Relaxed surfaces of Cs2TlP4As3 (Cc)

Miller indices refer to the conventional cell with roughly a = 14.1 Å, b = 11.8 Å, c = 8.4 Å, beta = 113.0°. A slab's termination, or an adsorbate's site, needn't be the most stable one. Unless it was free, the lattice is the bulk crystal's, which may come from another functional.

A (11-1) slab (12 As, 8 Cs, 16 P and 4 Tl atoms), relaxed in r2SCAN+rVV10 with the first 16 atoms held:
40
Lattice="9.1662 0 0 -0.8967 10.3731 0 0 0 27.5977" pbc="T T F"
As 8.623 2.935 11.341
P 0.223 6.493 11.786
As 7.14 9.838 12.037
P 6.491 2.778 12.125
P 2.044 5.293 12.232
P 6.116 0.619 12.555
Cs 5.684 6.302 12.62
P 2.021 7.517 12.625
Cs 2.361 1.183 12.682
Cs -0.167 4.373 14.915
Tl 7.456 8.425 15.405
Cs 3.826 8.959 15.45
As 4.262 5.285 15.737
P 0.859 0.986 16.012
As 7.728 0.887 16.248
Tl 4.386 2.39 16.354
Cs 2.473 0.139 8.402
Cs 6.3 4.576 8.724
Tl 0.726 4.024 8.769
As 6.784 0.946 8.971
P 2.486 6.967 9.244
As 0.19 6.904 9.522
Tl 5.989 8.412 9.661
As 3.119 4.979 10.246
P 8.671 0.875 10.316
P 5.343 1.497 10.657
As 3.08 8.492 10.853
P 6.161 5.212 17.039
As 0.613 9.381 17.006
P 2.813 5.962 17.364
As 1.458 2.537 17.58
As 6.192 7.28 18.012
P 7.756 0.511 18.523
As 5.452 3.864 18.766
P 4.037 7.237 18.766
P -0.496 9.686 18.99
P 0.399 1.547 19.344
P 3.577 5.103 19.264
Cs -0.187 5.412 19.494
Cs 3.995 0.43 19.601

A (010) slab (12 As, 8 Cs, 16 P and 4 Tl atoms), relaxed in r2SCAN+rVV10 with the first 16 atoms held:
40
Lattice="8.4022 0 0 -2.9023 12.9446 0 0 0 27.2067" pbc="T T F"
P 3.819 10.048 11.336
Tl -0.104 10.738 11.494
P 1.403 7.657 11.574
As 2.393 2.26 11.747
P 4.458 3.191 12.029
Cs 6.792 5.865 12.616
As 2.23 9.39 12.862
Cs -0.001 0 13.137
Cs 4.201 0 14.069
As -1.971 9.39 14.345
Cs 2.591 5.865 14.591
P 0.257 3.191 15.178
As 6.595 2.26 15.46
P 5.604 7.657 15.633
Tl 4.097 10.738 15.713
P -0.382 10.048 15.871
Cs 6.766 6.333 8.251
As 3.756 2.954 8.458
Cs 5.128 12.552 8.856
P 3.039 9.608 9.29
As 0.963 8.68 9.562
P 2.824 1.252 9.703
Tl 1.558 4.49 9.724
P 5.314 3.53 10.02
As 1.757 12.929 10.199
P 4.494 8.208 10.255
P 5.884 1.667 11.135
As 3.317 6.468 11.143
P 1.683 1.667 16.071
As -0.884 6.468 16.063
P 0.293 8.208 16.952
As -2.444 12.929 17.007
P 1.112 3.53 17.187
P 7.026 1.252 17.504
Tl 5.759 4.49 17.483
As 5.164 8.68 17.645
P -1.163 9.608 17.916
Cs 0.927 12.552 18.35
As -0.445 2.954 18.749
Cs 2.565 6.333 18.955

A (11-1) slab (24 As, 16 Cs, 32 P and 8 Tl atoms), relaxed in r2SCAN+rVV10 with the first 28 atoms held:
80
Lattice="-0.8967 10.3731 0 -18.3325 0 0 0 0 29.8306" pbc="T T F"
P -12.216 0.619 12.555
P -3.05 0.619 12.555
Cs -12.648 6.302 12.62
Cs -3.482 6.302 12.62
P -16.312 7.517 12.625
P -7.146 7.517 12.625
Cs -15.972 1.183 12.682
Cs -6.805 1.183 12.682
Cs -18.499 4.373 14.915
Cs -9.333 4.373 14.915
Tl -10.876 8.425 15.405
Tl -1.71 8.425 15.405
Cs -14.506 8.959 15.45
Cs -5.34 8.959 15.45
As -14.07 5.285 15.737
As -4.904 5.285 15.737
P -17.473 0.986 16.012
P -8.307 0.986 16.012
As -10.604 0.887 16.248
As -1.438 0.887 16.248
Tl -13.946 2.39 16.354
Tl -4.78 2.39 16.354
As -17.712 9.364 16.976
As -8.546 9.364 16.976
P -12.171 5.242 17.053
P -3.005 5.242 17.053
P -15.528 5.863 17.396
P -6.362 5.863 17.396
Cs -6.745 0.012 8.353
Cs -12.117 4.492 8.657
Cs -2.867 4.536 8.689
Tl -17.608 3.954 8.781
Tl -8.461 3.963 8.806
As -11.482 0.888 9.008
As -2.292 0.922 9.01
P -6.691 6.886 9.289
P -16.017 6.987 9.257
As -8.989 6.846 9.568
As -18.284 6.821 9.656
Tl -12.513 8.377 9.684
Tl -3.081 8.397 9.659
As -15.259 5.036 10.248
As -6.059 4.915 10.324
P -9.626 0.813 10.369
P -0.423 0.875 10.372
P -12.971 1.474 10.649
P -3.81 1.451 10.636
As -15.419 8.564 10.807
As -6.072 8.45 10.854
As -9.668 2.88 11.377
As -0.558 2.928 11.393
P -8.957 6.479 11.835
P -18.127 6.434 11.904
P -11.831 2.777 12.098
P -2.715 2.78 12.103
As -11.206 9.806 12.088
As -2.018 9.851 12.084
P -16.255 5.287 12.28
P -7.135 5.284 12.297
As -16.858 2.498 17.617
As -7.727 2.528 17.598
As -3.059 7.307 18.019
As -12.219 7.291 18.076
P -10.563 0.479 18.515
P -1.393 0.503 18.52
As -12.834 3.837 18.766
As -3.657 3.878 18.803
P -14.36 7.152 18.834
P -5.2 7.191 18.8
P -18.794 9.664 18.959
P -9.652 9.65 18.968
P -14.748 4.993 19.289
P -5.578 5.026 19.297
Cs -18.44 5.35 19.261
P -17.912 1.511 19.373
P -8.774 1.52 19.359
Cs -9.401 5.423 19.416
Cs -14.219 0.385 19.497
Cs -5.345 0.491 19.456
Cs -2.854 8.611 21.221

A (22-1) slab (18 As, 12 Cs, 24 P and 6 Tl atoms), relaxed in r2SCAN+rVV10 with the first 29 atoms held:
60
Lattice="9.1662 0 0 -3.4175 16.1959 0 0 0 30.6247" pbc="T T F"
P 6.491 6.62 12.524
P -0.037 16.041 12.497
As -2.335 16.049 12.753
Cs 3.826 13.625 12.982
Tl -1.71 13.12 13.163
As 3.973 1.903 13.311
Cs 2.361 5.401 13.694
As 8.037 3.571 13.82
P 6.116 4.835 13.812
As 0.62 14.627 14.203
Cs -0.167 9.231 14.4
As 4.262 10.402 14.769
P 1.119 0.423 14.981
P 2.917 1.703 15.318
Cs 6.581 0.596 15.819
P -0.476 15.713 15.885
P 6.161 10.909 15.984
P 2.804 11.616 16.038
As 6.102 13.198 16.053
Tl 4.386 8.024 16.533
P 0.859 6.605 16.805
P 3.971 13.38 16.832
As 7.728 6.613 17.061
Cs 4.723 4.188 17.29
Tl 8.353 3.684 17.47
As 1.452 8.662 17.619
Cs -0.16 12.161 18.001
As 5.516 10.33 18.127
P 3.596 11.594 18.119
P 2.577 9.349 8.37
Cs 6.409 6.899 8.633
As 0.276 9.237 8.664
Tl 0.883 6.368 8.994
As 3.047 11.392 9.283
As 3.222 7.843 10.018
Cs 2.471 2.654 10.141
As 6.789 3.643 10.436
P 0.287 9.673 10.905
P 2.016 11.034 11.261
Cs 5.752 10.054 11.368
P -0.482 4.132 11.679
P 5.341 4.85 11.728
As -0.533 6.417 11.763
P 2.162 8.831 11.778
Tl 6.881 1.278 12.237
As 1.507 5.234 18.553
Cs -2.72 16.069 18.598
As 5.175 0.782 19.058
P -1.436 7.224 19.277
P 0.361 8.515 19.61
P 3.562 1.914 20.212
P 0.373 6.335 20.21
Cs 4.004 7.576 20.264
P 6.958 1.466 20.361
As 6.728 3.736 20.388
P 4.556 3.735 21.074
Tl 1.004 15.12 21.271
Cs 0.682 3.277 22.127
P 4.271 1.983 22.413
As 6.28 0.876 22.479

A (110) slab (12 As, 8 Cs, 16 P and 4 Tl atoms), relaxed in r2SCAN+rVV10 with the first 16 atoms held:
40
Lattice="8.4022 0 0 2.75 8.744 0 0 0 32.2936" pbc="T T F"
As 6.431 6.451 12.578
P 8.684 3.82 13.747
Cs 2.749 1.151 14.074
P 8.02 5.913 14.151
Tl 4.097 6.53 14.498
As 5.143 3.759 14.565
Cs 6.951 0.524 14.764
P 7.208 4.259 15.4
As 6.047 7.336 16.894
As 0.942 1.262 17.313
P 4.483 0.454 17.452
Cs 9.542 5.843 17.632
P 3.007 2.141 17.731
P 4.153 7.87 18.066
Cs 5.341 4.514 19.094
P 3.819 1.056 19.498
As 3.541 6.302 8.474
As 6.715 0.087 8.676
Cs 6.919 5.011 8.812
P 4.63 8.178 9.125
P 8.722 1.049 9.224
P 9.974 6.746 9.514
Cs 2.588 3.473 10.545
P 1.034 0.069 11.095
Tl 5.556 0.462 11.324
As 10.592 7.28 11.7
As 7.491 3.061 11.968
P 5.611 4.295 12.365
Tl 8.287 1.539 20.03
As 4.936 8.347 20.212
P 8.469 5.133 20.93
As 2.075 4.035 20.98
As 9.106 7.353 21.193
Cs 5.192 2.145 22.533
Tl 6.57 7.431 22.808
P 2.797 4.945 22.942
As 7.606 4.689 23.012
P 10.371 7.015 23.069
Cs 1.069 1.458 23.551
P 9.413 5.36 24.259

A (021) slab (18 As, 12 Cs, 24 P and 6 Tl atoms), relaxed in r2SCAN+rVV10 with the first 30 atoms held:
60
Lattice="10.4118 0 0 -5.061 13.1224 0 0 0 32.11" pbc="T T F"
Tl 1.371 10.83 12.87
Cs 5.541 12.101 13.059
As -1.507 10.073 13.4
P 4.431 8.642 13.484
P 2.353 5.987 13.992
P 4.472 5.286 14.074
Cs -1.228 5.303 14.161
As 2.38 8.224 14.414
P -1.408 12.166 14.375
As 5.786 7.109 14.559
P -1.099 8.914 15.344
As 0.636 12.087 15.451
Cs 6.377 2.46 15.759
As -0.337 2.414 16.066
As -2.885 11.97 16.115
Tl 2.558 1.99 16.532
P 0.253 10.155 16.605
P 9.373 0.359 16.772
Cs 4.376 9.891 16.971
P -1.964 10.098 17.028
Tl 7.221 5.549 17.551
Cs 0.98 6.821 17.739
As 4.344 4.792 18.081
P -0.13 3.361 18.164
P 8.204 0.706 18.672
Cs 4.622 0.023 18.841
P 10.322 0.005 18.755
As 8.23 2.943 19.095
P 4.443 6.885 19.056
As 1.225 1.828 19.24
As 8.028 1.848 8.926
Tl 0.503 1.465 9.212
P 8.265 4.064 9.494
As -0.115 4.067 10.603
Cs 0.598 7.664 10.95
P 8.369 0.96 11.007
As 6.791 4.189 11.23
As 4.231 7.727 11.383
Cs 3.684 2.163 11.744
Tl 7.116 7.229 11.807
P -0.536 2.389 12.087
P 3.538 5.663 12.094
P 7.659 2.478 12.454
P 4.77 3.663 20.05
As 6.478 6.863 20.135
Cs -3.19 10.42 20.423
As 0.574 10.142 20.545
As 2.965 6.688 20.791
Tl 3.401 9.677 21.187
P 6.126 4.917 21.287
P -0.358 8.216 21.343
Cs 0.008 4.658 21.61
P 3.909 4.841 21.747
Cs 6.894 1.454 22.212
P 0.767 11.194 22.609
P -1.5 8.798 23.218
P 0.541 7.876 23.355
As -1.311 11.036 23.519
Cs 5.317 7.647 23.675
As 1.97 9.61 23.787

A (001) slab (12 As, 8 Cs, 16 P and 4 Tl atoms), relaxed in r2SCAN+rVV10 with the first 23 atoms held:
40
Lattice="9.1662 0 0 -1.6241 9.0212 0 0 0 33.1826" pbc="T T F"
Cs 0.597 6.557 12.484
Cs 6.448 3.56 12.576
As 4.829 0.318 12.988
P 4.261 7.363 13.393
As 2.02 3.555 13.804
P 0.12 2.545 14.648
As 0.766 0.327 14.732
P 3.478 2.703 15.34
P 2.686 0.71 15.937
Tl 7.992 5.896 15.923
Cs 6.442 0.99 16.442
Cs 2.456 6.218 16.351
As 0.179 3.158 16.855
P 2.311 2.469 17.259
As 5.662 5.35 17.67
P 6.319 7.398 18.515
As -0.55 7.156 18.598
P 6.758 4.066 19.207
P -0.586 5.198 19.803
Tl 2.792 8.079 19.79
Cs 3.118 4.449 20.218
Cs -0.197 1.452 20.309
As 5.726 7.231 20.721
Tl 6.035 7.169 8.934
As 3.221 7.528 9.922
P 5.48 0.535 10.805
As 7.771 0.317 11.013
P 4.265 6.212 11.471
Tl 1.929 1.141 11.966
P 6.133 7.382 12.202
P 6.766 5.247 21.128
As 4.699 1.482 21.53
P 2.765 0.535 22.37
As 1.799 7.331 22.505
P 6.087 0.708 23.173
P 3.668 7.738 23.768
Cs 7.548 7.796 23.924
Cs 4.841 4.087 24.15
As 2.728 1.179 24.56
P 4.834 0.484 25.059

A (10-1) slab (18 As, 12 Cs, 24 P and 6 Tl atoms), relaxed in r2SCAN+rVV10 with the first 24 atoms held:
60
Lattice="11.7587 0 0 0 13.266 0 0 0 28.5045" pbc="T T F"
P 8.382 6.218 12.116
P 9.256 12.851 12.116
Tl 2.11 3.684 12.289
Tl 3.77 10.317 12.289
As 4.023 5.871 12.871
As 1.856 12.504 12.871
P 3.85 0.387 13.086
P 2.03 7.02 13.086
Cs 6.867 2.396 13.852
Cs 10.771 9.029 13.852
Cs 11.293 1.838 14.14
Cs 6.345 8.471 14.14
As 0.742 5.511 14.271
As 5.137 12.144 14.271
As 3.341 1.956 14.675
As 2.538 8.589 14.675
P 4.305 5.413 15.09
P 1.575 12.046 15.09
P 2.267 5.215 15.966
P 3.612 11.848 15.966
P 2.503 0.505 16.215
P 3.377 7.137 16.215
Tl 9.649 4.603 16.389
Tl 7.989 11.236 16.389
Tl 9.622 2.734 8.182
Tl 8.016 9.367 8.182
As 7.689 4.935 8.752
As 9.949 11.568 8.752
P 9.682 6.117 8.906
P 7.956 12.75 8.906
Cs 5.122 1.755 9.947
Cs 0.757 8.388 9.947
Cs 0.386 0.881 10.065
As 11.023 4.68 10.118
Cs 5.493 7.514 10.065
As 6.615 11.313 10.118
As 8.478 1.029 10.526
As 9.16 7.662 10.526
P 7.506 4.476 10.98
P 10.132 11.109 10.98
P 9.549 4.333 11.841
P 8.089 10.966 11.841
As 9.992 0.112 16.908
As 7.646 6.745 16.908
P 8.002 1.285 17.077
P 9.636 7.918 17.077
Cs 5.078 3.376 18.034
Cs 0.802 10.009 18.034
As 10.927 6.455 18.307
As 6.711 13.088 18.307
Cs 0.389 2.838 18.589
Cs 5.49 9.471 18.589
As 8.478 2.866 18.655
As 9.16 9.499 18.655
P 7.382 6.339 19.144
P 10.256 12.972 19.144
P 9.408 6.151 20.019
P 8.23 12.784 20.019
P 9.321 1.452 20.239
P 8.317 8.085 20.239
